Relaxed structures: bilayer HfTeS

The layers stand free in vacuum.

The bilayer (2 Hf, 2 S and 2 Te atoms), relaxed in r2SCAN+rVV10:
6
Lattice="3.7998 0 0 -1.8999 3.2908 0 0 0 25.92" pbc="T T F"
Te 0 0 8.184
Hf 0 2.194 10.055
S 1.9 1.097 11.342
Te 0 0 14.578
Hf 0 2.194 16.449
S 1.9 1.097 17.736

One layer alone (1 Hf, 1 S and 1 Te atoms), relaxed in r2SCAN+rVV10:
3
Lattice="3.7998 0 0 -1.8999 3.2908 0 0 0 25.92" pbc="T T F"
Te 0 0 14.578
Hf 0 2.194 16.45
S 1.9 1.097 17.735
